Relaxed structures from a DFT study of these cases:
- tetraisopropoxohafnium adsorbed on a full inhibitor layer of (dimethylamino)trimethylsilane (bound by SiMe3(NMe2) + H* → SiC3H9* + C2H7N; 2.8 per nm²) on amorphous SiO2 with 4.1 OH per nm²
- the reaction O-H* + Hf(OiPr)4 → O-Hf(OiPr)3* + iPrOH (Hf(OiPr)4 = tetraisopropoxohafnium) at a full inhibitor layer of (dimethylamino)trimethylsilane (bound by SiMe3(NMe2) + H* → SiC3H9* + C2H7N; 2.8 per nm²) on amorphous SiO2 with 4.1 OH per nm²
- the reaction O-[C3H9Si]* + Hf(OiPr)4 → O-Hf(OiPr)3* + [C3H9Si]OiPr (Hf(OiPr)4 = tetraisopropoxohafnium) at a full inhibitor layer of (dimethylamino)trimethylsilane (bound by SiMe3(NMe2) + H* → SiC3H9* + C2H7N; 2.8 per nm²) on amorphous SiO2 with 4.1 OH per nm²
- tetraisopropoxohafnium adsorbed on a full inhibitor layer of (dimethylamino)trimethylsilane (bound by SiMe3(NMe2) + H* → SiC3H9* + C2H7N; 2.8 per nm²), less one molecule per cell, on amorphous SiO2 with 4.1 OH per nm²
- the reaction O-H* + Hf(OiPr)4 → O-Hf(OiPr)3* + iPrOH (Hf(OiPr)4 = tetraisopropoxohafnium) at a full inhibitor layer of (dimethylamino)trimethylsilane (bound by SiMe3(NMe2) + H* → SiC3H9* + C2H7N; 2.8 per nm²), less one molecule per cell, on amorphous SiO2 with 4.1 OH per nm²
- the reaction O-[C3H9Si]* + Hf(OiPr)4 → O-Hf(OiPr)3* + [C3H9Si]OiPr (Hf(OiPr)4 = tetraisopropoxohafnium) at a full inhibitor layer of (dimethylamino)trimethylsilane (bound by SiMe3(NMe2) + H* → SiC3H9* + C2H7N; 2.8 per nm²), less one molecule per cell, on amorphous SiO2 with 4.1 OH per nm²

They can include metastable forms and reference structures, such as a clean host or a free molecule. Learned potentials proposed many of the starting structures, and made any amorphous part.

A slab (C21H64HfO64Si32), relaxed in r2SCAN+rVV10 with the first 34 atoms held:
182
Lattice="12.0481 0 0 -0.1842 12.0409 0 0 0 30" pbc="T T F"
H 6.495 8.504 6
H 1.397 2.37 6.221
H 5.891 4.253 6.189
H 11.44 11.547 6.236
O 0.269 11.591 6.618
O 0.771 2.226 6.933
O 8.161 3.645 7.092
H 10.633 4.226 7.212
Si 6.606 3.958 7.436
Si 6.571 8.685 7.449
Si 0.771 0.764 7.654
O 7.192 10.182 7.744
H 2.94 4.14 7.884
Si 9.444 3.98 8.027
O 5.941 2.668 8.148
O 7.549 7.546 8.092
O 5.076 8.57 8.086
O 2.237 0.405 8.21
O 6.488 5.182 8.481
O 9.145 0.083 8.704
O 11.695 0.874 8.784
O 9.067 5.368 8.81
O 3.884 10.753 8.875
O 9.703 2.679 8.951
Si 7.654 6.183 8.968
Si 7.948 10.878 9.001
Si 3.326 0.06 9.346
Si 10.2 1.178 9.301
Si 4.285 9.267 9.312
O 8.806 9.659 9.647
O 2.968 8.441 9.835
O 6.863 11.426 10.101
O 5.329 9.28 10.562
O 2.308 11.819 10.685
Si 3.016 4.305 9.328
O 3.037 5.9 9.456
O 4.471 1.162 9.662
Si 5.357 2.516 9.657
O 4.378 3.743 9.99
O 1.802 3.618 10.154
O 7.298 6.45 10.521
Si 2.855 7.021 10.573
O 6.544 2.638 10.76
O 10.34 1.098 10.907
Si 9.22 9.474 11.206
O 1.407 6.778 11.264
O 11.74 3.282 11.549
O 10.707 10.009 11.464
O 4.133 7.04 11.588
O 9.047 3.182 11.744
Si 1.308 3.333 11.673
O 9.01 7.96 11.71
Si 7.121 11.468 11.717
Si 10.459 2.374 11.913
Si 4.968 8.409 11.92
Si 7.606 2.461 11.964
Si 7.669 7.08 11.952
Si 2.007 0.304 12.132
O 7.895 0.876 12.074
O 8.22 10.37 12.086
O 1.972 1.938 12.21
O 0.327 11.828 12.372
O 6.408 7.969 12.53
O 1.708 4.591 12.649
Si 1.175 6.138 12.745
Si 11.387 10.634 12.793
O 5.928 11.184 12.779
O 3.98 9.26 12.873
O 7.97 5.963 13.071
O 2.772 11.649 13.254
O 10.714 1.875 13.418
O 7.089 2.877 13.443
O 11.723 6.136 13.361
O 0.175 9.384 13.385
O 1.937 7.239 13.683
O 10.287 11.302 13.794
Si 3.36 10.301 13.951
Si 1.129 8.505 14.354
Si 5.951 11.304 14.423
Si 10.233 0.738 14.465
H 4.359 3.223 14.557
Si 8.334 6.162 14.649
O 9.697 7.042 14.734
O 6.111 0.834 14.778
O 8.697 1.147 14.816
Si 7.285 1.935 14.766
H 5.088 4.822 14.754
Si 11.234 6.57 14.878
H 6.602 7.543 14.897
O 2.25 9.547 14.867
O 4.542 10.717 14.955
H 0.702 3.231 15.132
O 7.159 10.541 15.146
C 4.559 4.021 15.277
H 1.914 1.96 15.376
O 8.711 4.791 15.413
O 7.101 6.897 15.406
O 0.129 7.796 15.415
H 3.595 4.415 15.601
H 8.028 4.167 15.738
O 11.089 0.76 15.808
C 1.198 2.613 15.883
O 11.398 5.36 15.934
H 2.911 6.869 15.931
H 10.592 4.829 16.022
O 7.04 2.868 16.067
H 10.032 10.176 16.133
H 9.325 8.587 16.403
H 1.759 3.289 16.533
H 4.006 8.154 16.47
Si 5.551 3.373 16.713
H 4.462 6.457 16.667
C 3.627 7.158 16.701
Si 7.653 10.383 16.749
C 9.336 9.614 16.759
H 4.471 1.128 16.869
Si 12.021 1.625 16.872
H 8.734 0.626 17.265
H 10.092 3.141 17.257
H 6.306 8.348 17.3
H 1.303 11.772 17.36
C 4.664 1.963 17.545
H 5.375 9.839 17.513
H 6.999 0.542 17.596
H 6.567 5.485 17.555
H 1.387 5.741 17.623
C 6.362 9.384 17.637
C 7.751 12.024 17.631
H 9.73 9.621 17.779
H 3.696 2.329 17.901
C 10.879 2.704 17.879
C 0.836 0.381 17.951
C 6.033 4.632 17.979
C 2.984 7.129 18.078
H 2.876 4.974 18.215
H 2.281 7.971 18.162
C 2.216 5.839 18.328
H 5.207 1.59 18.417
H 11.418 3.525 18.359
H 5.156 5.025 18.497
H 8.373 7.523 18.463
H -0.069 11.79 18.475
H 1.456 0.874 18.704
H 10.379 2.125 18.66
H 6.677 4.165 18.729
H 6.587 9.377 18.708
H 7.957 11.808 18.684
H 8.722 5.162 19.104
O 3.977 7.301 19.06
H 1.816 5.828 19.344
H 10.203 6.095 19.348
H 3.724 10.488 19.404
C 8.391 7.257 19.531
C 9.173 5.963 19.69
O 7.063 7.078 19.954
H 10.057 8.568 19.989
H 5.993 11.372 20.103
H 8.46 9.319 20.189
C 9.028 8.394 20.315
C 3.38 10.614 20.435
H 4.185 3.737 20.511
Hf 5.241 7.392 20.497
H 2.94 11.609 20.533
H 2.605 9.871 20.629
H 9.189 5.659 20.74
C 5.643 11.461 21.135
H 5.456 0.437 21.284
H 6.585 4.125 21.277
O 5.076 9.14 21.295
H 9.039 8.147 21.379
C 4.546 10.44 21.397
C 3.847 3.835 21.547
H 2.843 4.263 21.541
O 4.776 6.03 21.782
H 6.489 11.296 21.804
H 3.799 2.839 21.992
C 6.222 4.189 22.307
C 4.802 4.732 22.321
H 4.181 10.57 22.426
H 6.266 3.194 22.755
H 6.89 4.851 22.86
H 4.457 4.798 23.362

A slab (C21H64HfO64Si32), relaxed in r2SCAN+rVV10 with the first 34 atoms held:
182
Lattice="12.0481 0 0 -0.1842 12.0409 0 0 0 30" pbc="T T F"
H 6.495 8.504 6
H 1.397 2.37 6.221
H 5.891 4.253 6.189
H 11.44 11.547 6.236
O 0.269 11.591 6.618
O 0.771 2.226 6.933
O 8.161 3.645 7.092
H 10.633 4.226 7.212
Si 6.606 3.958 7.436
Si 6.571 8.685 7.449
Si 0.771 0.764 7.654
O 7.192 10.182 7.744
H 2.94 4.14 7.884
Si 9.444 3.98 8.027
O 5.941 2.668 8.148
O 7.549 7.546 8.092
O 5.076 8.57 8.086
O 2.237 0.405 8.21
O 6.488 5.182 8.481
O 9.145 0.083 8.704
O 11.695 0.874 8.784
O 9.067 5.368 8.81
O 3.884 10.753 8.875
O 9.703 2.679 8.951
Si 7.654 6.183 8.968
Si 7.948 10.878 9.001
Si 3.326 0.06 9.346
Si 10.2 1.178 9.301
Si 4.285 9.267 9.312
O 8.806 9.659 9.647
O 2.968 8.441 9.835
O 6.863 11.426 10.101
O 5.329 9.28 10.562
O 2.308 11.819 10.685
Si 3.015 4.302 9.327
O 3.042 5.898 9.452
O 4.472 1.161 9.661
Si 5.357 2.515 9.657
O 4.375 3.74 9.992
O 1.798 3.616 10.149
O 7.288 6.452 10.516
Si 2.862 7.019 10.569
O 6.545 2.637 10.757
O 10.337 1.098 10.907
Si 9.21 9.476 11.212
O 1.416 6.774 11.261
O 10.691 10.01 11.502
O 11.739 3.275 11.552
O 4.14 7.037 11.583
O 9.044 3.184 11.747
Si 1.307 3.325 11.669
O 9.005 7.958 11.705
Si 7.114 11.474 11.719
Si 10.454 2.372 11.916
Si 7.665 7.079 11.945
Si 4.969 8.408 11.92
Si 7.602 2.461 11.965
Si 1.995 0.294 12.13
O 7.9 0.878 12.07
O 8.202 10.366 12.092
O 1.973 1.929 12.201
O 0.309 11.833 12.367
O 6.408 7.97 12.53
O 1.715 4.581 12.643
Si 1.184 6.127 12.737
Si 11.383 10.639 12.823
O 5.913 11.212 12.777
O 3.984 9.257 12.876
O 7.965 5.953 13.055
O 11.723 6.137 13.326
O 2.738 11.622 13.259
O 10.701 1.876 13.423
O 7.07 2.873 13.44
O 0.193 9.397 13.408
O 1.945 7.216 13.692
O 10.307 11.314 13.849
Si 3.351 10.286 13.957
Si 1.135 8.481 14.359
Si 5.931 11.319 14.423
Si 10.219 0.762 14.494
Si 8.334 6.17 14.628
H 4.247 3.529 14.67
O 9.699 7.045 14.703
O 6.092 0.845 14.803
O 8.672 1.148 14.819
Si 7.265 1.946 14.775
H 5.203 5.012 14.813
Si 11.227 6.547 14.845
H 6.645 7.598 14.866
O 2.271 9.5 14.888
H 1.897 1.845 14.957
O 4.523 10.734 14.955
O 7.129 10.527 15.134
H 0.789 3.214 15.167
C 4.613 4.282 15.373
O 8.71 4.804 15.399
O 7.11 6.926 15.376
O 0.123 7.764 15.404
C 1.361 2.447 15.695
H 8.037 4.166 15.722
H 3.74 4.805 15.775
O 11.036 0.862 15.857
H 10.542 4.798 15.929
O 11.368 5.306 15.868
O 7.035 2.907 16.058
H 9.926 10.043 16.154
H 2.109 2.964 16.3
H 9.2 8.481 16.519
H 1.359 11.337 16.604
Si 0.257 1.41 16.772
Si 5.614 3.531 16.75
C 9.223 9.528 16.814
Si 7.55 10.321 16.752
H 4.407 1.357 16.921
H 3.366 7.18 17.09
H 6.146 8.296 17.193
H 8.662 0.537 17.308
H 1.32 5.801 17.428
H 5.235 9.796 17.438
C 0.976 11.959 17.418
H 6.909 0.503 17.539
H 6.834 5.546 17.526
C 4.684 2.162 17.605
H 1.211 8.398 17.571
C 6.211 9.319 17.568
C 7.641 11.961 17.638
H 11.078 3.301 17.809
H 9.617 9.589 17.832
H 2.015 0.221 18.029
H 3.763 2.568 18.035
C 6.197 4.783 17.977
H 0.33 11.332 18.038
H 2.74 4.986 18.114
C 2.899 7.14 18.087
C 11.595 2.409 18.171
C 2.088 5.858 18.203
H 2.634 9.282 18.151
C 2.039 8.377 18.281
H 5.261 1.738 18.43
H 5.343 5.304 18.416
H 6.413 9.262 18.641
H 7.779 11.756 18.704
H 10.887 1.82 18.758
H 0.339 2.748 18.845
H 6.75 4.302 18.788
H 8.253 7.408 18.811
O 3.933 7.129 19.043
H 1.597 5.817 19.179
H 1.626 8.377 19.295
H 5.475 11.377 19.784
C 8.199 7.375 19.91
H 2.985 10.995 19.886
H 8.461 5.234 19.993
H 9.972 6.151 20.087
H 8.294 9.528 20.115
H 9.874 8.725 20.183
O 6.845 7.315 20.276
H 3.773 4.182 20.408
C 8.925 6.132 20.399
C 8.824 8.643 20.474
Hf 4.962 7.523 20.616
C 5.505 11.479 20.872
C 3.019 11.109 20.972
H 5.595 0.497 21.123
H 3.015 0.116 21.217
H 5.359 3.914 21.155
O 4.568 9.303 21.213
H 6.473 11.123 21.228
C 4.284 3.943 21.345
H 2.224 10.501 21.406
H 8.885 6.081 21.489
C 4.378 10.667 21.491
H 8.766 8.629 21.565
H 3.962 2.953 21.673
H 1.936 5.336 21.734
O 4.437 6.256 21.972
C 3.959 5.001 22.39
H 4.402 10.794 22.583
C 2.464 5.087 22.658
H 2.079 4.136 23.032
H 4.473 4.744 23.327
H 2.254 5.863 23.395

A slab (C9H36O60Si32), relaxed in r2SCAN+rVV10 with the first 34 atoms held:
137
Lattice="12.0481 0 0 -0.1842 12.0409 0 0 0 27.5" pbc="T T F"
H 6.495 8.504 6
H 1.397 2.37 6.221
H 5.891 4.253 6.189
H 11.44 11.547 6.235
O 0.269 11.591 6.618
O 0.771 2.226 6.933
O 8.161 3.645 7.092
H 10.633 4.226 7.212
Si 6.606 3.958 7.436
Si 6.571 8.685 7.449
Si 0.771 0.764 7.654
O 7.192 10.182 7.743
H 2.94 4.14 7.884
Si 9.444 3.98 8.027
O 5.941 2.668 8.148
O 7.549 7.546 8.092
O 5.076 8.57 8.086
O 2.237 0.405 8.21
O 6.488 5.182 8.481
O 9.145 0.083 8.704
O 11.695 0.874 8.784
O 9.067 5.368 8.81
O 3.884 10.753 8.875
O 9.703 2.679 8.951
Si 7.654 6.183 8.968
Si 7.948 10.878 9
Si 3.326 0.06 9.347
Si 10.2 1.178 9.301
Si 4.285 9.267 9.312
O 8.806 9.659 9.647
O 2.968 8.441 9.835
O 6.863 11.426 10.101
O 5.329 9.28 10.562
O 2.308 11.819 10.685
Si 3.012 4.303 9.329
O 3.03 5.898 9.463
O 4.471 1.162 9.661
Si 5.357 2.516 9.657
O 4.375 3.742 9.99
O 1.797 3.613 10.152
O 7.29 6.451 10.516
Si 2.856 7.023 10.578
O 6.542 2.636 10.764
O 10.34 1.097 10.906
Si 9.219 9.475 11.207
O 1.413 6.785 11.279
O 10.705 10.001 11.478
O 11.741 3.276 11.564
O 4.138 7.042 11.588
O 9.047 3.184 11.738
Si 1.309 3.329 11.674
O 9.01 7.958 11.7
Si 7.121 11.472 11.718
Si 10.455 2.37 11.916
Si 7.671 7.079 11.943
Si 4.972 8.41 11.922
Si 7.607 2.46 11.965
Si 1.997 0.299 12.13
O 7.904 0.876 12.074
O 8.214 10.367 12.086
O 1.973 1.933 12.207
O 0.311 11.835 12.366
O 6.412 7.966 12.53
O 1.72 4.587 12.645
Si 1.189 6.134 12.756
Si 11.389 10.63 12.804
O 5.927 11.205 12.783
O 3.992 9.263 12.881
O 7.985 5.956 13.051
O 2.747 11.633 13.255
O 10.689 1.865 13.421
O 7.095 2.872 13.447
O 11.736 6.132 13.366
O 0.207 9.394 13.386
O 1.953 7.224 13.707
O 10.284 11.291 13.808
Si 3.357 10.298 13.957
Si 1.143 8.498 14.363
Si 5.94 11.318 14.427
Si 10.225 0.728 14.476
H 4.28 3.526 14.599
Si 8.353 6.175 14.624
H 5.255 4.996 14.708
O 9.711 7.059 14.715
O 6.111 0.845 14.8
Si 7.285 1.945 14.781
H 6.64 7.574 14.825
O 8.693 1.144 14.851
Si 11.242 6.573 14.88
O 2.272 9.524 14.887
H 0.629 3.246 15.015
O 4.525 10.748 14.956
H 1.877 1.999 15.185
O 7.125 10.518 15.153
C 4.647 4.295 15.284
O 8.728 4.811 15.399
O 7.116 6.926 15.356
O 0.128 7.804 15.416
C 1.186 2.644 15.735
H 8.049 4.176 15.711
H 3.776 4.842 15.656
O 11.102 0.758 15.806
O 11.391 5.366 15.938
H 10.583 4.837 16.012
O 7.041 2.913 16.059
H 1.78 3.337 16.336
H 9.264 8.591 16.411
H 9.954 10.212 16.378
Si 5.605 3.557 16.697
H 4.384 1.397 16.838
Si 0.044 1.637 16.802
Si 7.518 10.308 16.777
C 9.215 9.576 16.871
H 6.184 8.233 17.134
H 1.441 11.817 17.175
H 10.163 3.111 17.301
H 8.507 0.562 17.356
H 6.754 0.442 17.544
C 4.623 2.212 17.525
H 6.721 5.632 17.465
H 5.226 9.685 17.46
C 6.215 9.234 17.563
C 7.511 11.947 17.67
C 0.997 0.402 17.814
H 3.678 2.632 17.881
C 10.988 2.686 17.88
C 6.161 4.822 17.934
H 9.511 9.478 17.919
H 11.53 3.514 18.342
H 5.143 1.796 18.39
H 5.297 5.268 18.433
H 0.138 11.785 18.366
H 1.65 0.896 18.538
H 6.423 9.129 18.632
H 10.54 2.085 18.675
H 6.789 4.363 18.701
H 7.633 11.754 18.74

A slab (C9H36O60Si32), relaxed in r2SCAN+rVV10 with the first 34 atoms held:
137
Lattice="12.0481 0 0 -0.1842 12.0409 0 0 0 27.5" pbc="T T F"
H 6.495 8.504 6
H 1.397 2.37 6.221
H 5.891 4.253 6.189
H 11.44 11.547 6.235
O 0.269 11.591 6.618
O 0.771 2.226 6.933
O 8.161 3.645 7.092
H 10.633 4.226 7.212
Si 6.606 3.958 7.436
Si 6.571 8.685 7.449
Si 0.771 0.764 7.654
O 7.192 10.182 7.743
H 2.94 4.14 7.884
Si 9.444 3.98 8.027
O 5.941 2.668 8.148
O 7.549 7.546 8.092
O 5.076 8.57 8.086
O 2.237 0.405 8.21
O 6.488 5.182 8.481
O 9.145 0.083 8.704
O 11.695 0.874 8.784
O 9.067 5.368 8.81
O 3.884 10.753 8.875
O 9.703 2.679 8.951
Si 7.654 6.183 8.968
Si 7.948 10.878 9
Si 3.326 0.06 9.347
Si 10.2 1.178 9.301
Si 4.285 9.267 9.312
O 8.806 9.659 9.647
O 2.968 8.441 9.835
O 6.863 11.426 10.101
O 5.329 9.28 10.562
O 2.308 11.819 10.685
Si 3.014 4.302 9.327
O 3.041 5.898 9.452
O 4.471 1.161 9.662
Si 5.356 2.515 9.656
O 4.374 3.74 9.992
O 1.797 3.614 10.149
O 7.289 6.452 10.515
Si 2.86 7.019 10.568
O 6.543 2.636 10.758
O 10.337 1.099 10.907
Si 9.211 9.479 11.212
O 1.414 6.774 11.259
O 10.691 10.013 11.503
O 11.739 3.275 11.556
O 4.138 7.037 11.584
O 9.042 3.187 11.746
Si 1.307 3.325 11.669
O 9.007 7.961 11.704
Si 7.114 11.476 11.719
Si 10.452 2.374 11.916
Si 7.671 7.077 11.943
Si 4.971 8.405 11.919
Si 7.602 2.463 11.964
Si 1.993 0.293 12.129
O 7.901 0.88 12.072
O 8.201 10.366 12.092
O 1.971 1.928 12.203
O 0.309 11.832 12.373
O 6.41 7.96 12.531
O 1.719 4.582 12.642
Si 1.185 6.129 12.736
Si 11.378 10.64 12.828
O 5.914 11.218 12.781
O 3.992 9.256 12.879
O 7.986 5.949 13.045
O 11.727 6.132 13.333
O 2.739 11.621 13.256
O 10.689 1.879 13.424
O 7.07 2.878 13.438
O 0.182 9.396 13.42
O 1.945 7.224 13.683
O 10.298 11.317 13.848
Si 3.352 10.286 13.956
Si 1.133 8.481 14.363
Si 5.926 11.327 14.426
Si 10.207 0.763 14.493
Si 8.351 6.158 14.62
H 4.241 3.529 14.675
O 9.714 7.034 14.716
O 6.082 0.854 14.805
O 8.662 1.152 14.828
Si 7.257 1.953 14.775
H 5.196 5.013 14.792
H 6.626 7.541 14.807
H 1.893 1.795 14.941
Si 11.244 6.537 14.859
O 2.271 9.502 14.883
O 4.518 10.741 14.957
O 7.122 10.538 15.144
H 0.811 3.181 15.176
O 7.114 6.913 15.35
C 4.606 4.294 15.366
O 8.722 4.79 15.388
O 0.134 7.757 15.415
C 1.375 2.399 15.69
H 8.044 4.16 15.712
H 3.733 4.822 15.759
O 11.021 0.863 15.858
H 10.566 4.777 15.925
O 11.389 5.29 15.874
O 7.026 2.919 16.057
H 2.139 2.896 16.292
H 9.315 8.674 16.257
H 9.985 10.297 16.425
H 1.328 11.28 16.553
Si 5.611 3.555 16.745
Si 0.264 1.368 16.764
C 9.243 9.601 16.822
Si 7.54 10.323 16.762
H 4.401 1.391 16.935
H 6.219 8.242 17.117
H 8.532 0.573 17.349
C 0.953 11.888 17.38
H 6.779 0.449 17.544
H 6.735 5.638 17.474
H 5.263 9.687 17.479
C 4.676 2.202 17.614
C 6.256 9.237 17.559
C 7.537 11.955 17.664
H 11.139 3.271 17.832
H 9.512 9.387 17.861
H 1.993 0.113 18.006
H 3.755 2.617 18.031
C 6.202 4.822 17.964
H 0.285 11.261 17.976
C 11.624 2.357 18.181
H 5.248 1.784 18.445
H 5.355 5.257 18.499
H 6.483 9.12 18.623
H 10.889 1.775 18.742
H 6.867 4.368 18.703
H 7.663 11.756 18.732
H 0.367 2.652 18.875

A slab (C21H64HfO64Si32), relaxed in r2SCAN+rVV10 with the first 34 atoms held:
182
Lattice="12.0481 0 0 -0.1842 12.0409 0 0 0 30" pbc="T T F"
H 6.495 8.504 6
H 1.397 2.37 6.221
H 5.891 4.253 6.189
H 11.44 11.547 6.236
O 0.269 11.591 6.618
O 0.771 2.226 6.933
O 8.161 3.645 7.092
H 10.633 4.226 7.212
Si 6.606 3.958 7.436
Si 6.571 8.685 7.449
Si 0.771 0.764 7.654
O 7.192 10.182 7.744
H 2.94 4.14 7.884
Si 9.444 3.98 8.027
O 5.941 2.668 8.148
O 7.549 7.546 8.092
O 5.076 8.57 8.086
O 2.237 0.405 8.21
O 6.488 5.182 8.481
O 9.145 0.083 8.704
O 11.695 0.874 8.784
O 9.067 5.368 8.81
O 3.884 10.753 8.875
O 9.703 2.679 8.951
Si 7.654 6.183 8.968
Si 7.948 10.878 9.001
Si 3.326 0.06 9.346
Si 10.2 1.178 9.301
Si 4.285 9.267 9.312
O 8.806 9.659 9.647
O 2.968 8.441 9.835
O 6.863 11.426 10.101
O 5.329 9.28 10.562
O 2.308 11.819 10.685
Si 3.01 4.313 9.33
O 3.011 5.906 9.476
O 4.468 1.166 9.663
Si 5.354 2.521 9.657
O 4.376 3.752 9.985
O 1.799 3.624 10.156
O 7.321 6.448 10.529
Si 2.839 7.03 10.595
O 6.537 2.642 10.767
O 10.338 1.102 10.907
Si 9.228 9.482 11.202
O 1.401 6.791 11.313
O 10.71 10.045 11.421
O 11.749 3.285 11.556
O 4.131 7.043 11.596
O 9.049 3.186 11.724
Si 1.316 3.349 11.68
O 9.026 7.972 11.723
Si 7.125 11.467 11.714
Si 10.462 2.382 11.909
Si 4.974 8.408 11.921
Si 7.61 2.466 11.961
Si 7.692 7.078 11.963
Si 2.017 0.33 12.126
O 7.884 0.878 12.084
O 8.229 10.376 12.085
O 2.003 1.962 12.212
O 0.322 11.895 12.354
O 6.415 7.96 12.53
O 1.72 4.6 12.663
Si 11.399 10.675 12.743
Si 1.176 6.142 12.799
O 5.927 11.156 12.759
O 3.984 9.264 12.87
O 8.008 5.971 13.092
O 2.784 11.674 13.244
O 0.244 9.435 13.27
O 10.698 1.888 13.416
O 7.121 2.891 13.449
O 11.747 6.097 13.469
O 1.927 7.263 13.726
O 10.287 11.31 13.754
Si 3.367 10.321 13.935
H 4.297 2.906 14.321
Si 1.117 8.567 14.318
Si 5.962 11.281 14.401
Si 10.239 0.736 14.454
H 4.879 4.556 14.57
O 6.135 0.814 14.723
Si 8.334 6.17 14.683
O 8.711 1.156 14.847
Si 7.293 1.929 14.759
O 9.72 6.984 14.825
H 6.63 7.601 14.81
O 2.246 9.591 14.849
O 4.548 10.722 14.947
Si 11.285 6.599 14.982
C 4.387 3.709 15.057
O 7.162 10.51 15.123
H 3.374 4.019 15.323
O 7.087 6.96 15.365
O 0.054 7.978 15.371
H 1.68 2.327 15.495
O 8.588 4.813 15.531
H 9.603 9.214 15.584
H 7.855 4.199 15.749
O 11.113 0.732 15.774
H 0.363 3.414 15.944
H 3.193 7.65 15.915
O 6.926 2.838 16.059
O 11.576 5.564 16.147
C 1.041 2.647 16.324
H 3.638 6.006 16.366
H 1.804 11.692 16.462
Si 5.328 3.151 16.561
C 9.447 9.647 16.569
H 4.474 0.797 16.698
C 3.672 7.046 16.682
Si 7.73 10.335 16.698
H 10.201 10.424 16.711
H 4.715 7.353 16.754
Si 0.104 1.181 16.975
H 1.676 3.111 17.083
H 9.64 4.828 17.107
H 8.628 0.637 17.258
H 6.572 8.208 17.254
H 9.628 8.862 17.307
H 0.51 10.849 17.306
C 1.07 11.787 17.265
C 4.549 1.661 17.358
H 5.962 5.371 17.486
H 5.531 9.619 17.497
H 6.909 0.384 17.587
H 2.183 9.182 17.589
C 6.547 9.234 17.613
C 7.71 11.959 17.616
H 3.534 1.938 17.655
C 5.462 4.473 17.851
H 7.868 6.445 17.932
O 9.968 4.819 18.03
O 1.715 6.576 17.971
C 2.962 7.222 18.012
Hf -0.014 5.779 18.138
H 10.283 2.19 18.204
H 4.46 4.763 18.172
H 1.621 11.88 18.205
H 5.076 1.365 18.268
C 2.771 8.688 18.363
H 3.734 9.194 18.44
C 11.088 1.498 18.462
H 8.153 4.034 18.541
H 5.991 4.103 18.732
H 6.784 9.23 18.681
H 7.937 11.749 18.667
H 10.638 0.562 18.805
H 3.56 6.743 18.804
C 8.831 4.796 18.939
C 8.164 6.156 18.942
H 11.428 9.742 18.896
O 0.592 4.272 19.242
H 2.64 4.324 19.184
H 11.647 1.948 19.28
H 8.86 6.902 19.323
O 11.22 7.139 19.273
H 2.253 8.794 19.317
H 1.921 1.97 19.508
H 7.267 6.143 19.565
H 9.926 9.435 19.778
C 1.834 4.098 19.899
C 11.016 9.455 19.863
H 9.82 3.398 20.251
C 9.333 4.371 20.299
C 11.535 8.087 20.271
C 1.987 2.656 20.354
H 0.581 8.148 20.368
H 11.294 10.213 20.599
H 10.046 5.101 20.682
H 1.848 6.095 20.725
H 2.955 2.507 20.837
H 8.492 4.313 20.993
H 1.2 2.398 21.068
C 1.952 5.063 21.069
H 2.92 4.964 21.565
H 9.876 7.57 21.554
C 10.965 7.642 21.609
H 1.165 4.859 21.799
H 11.363 6.665 21.89
H 11.224 8.356 22.394
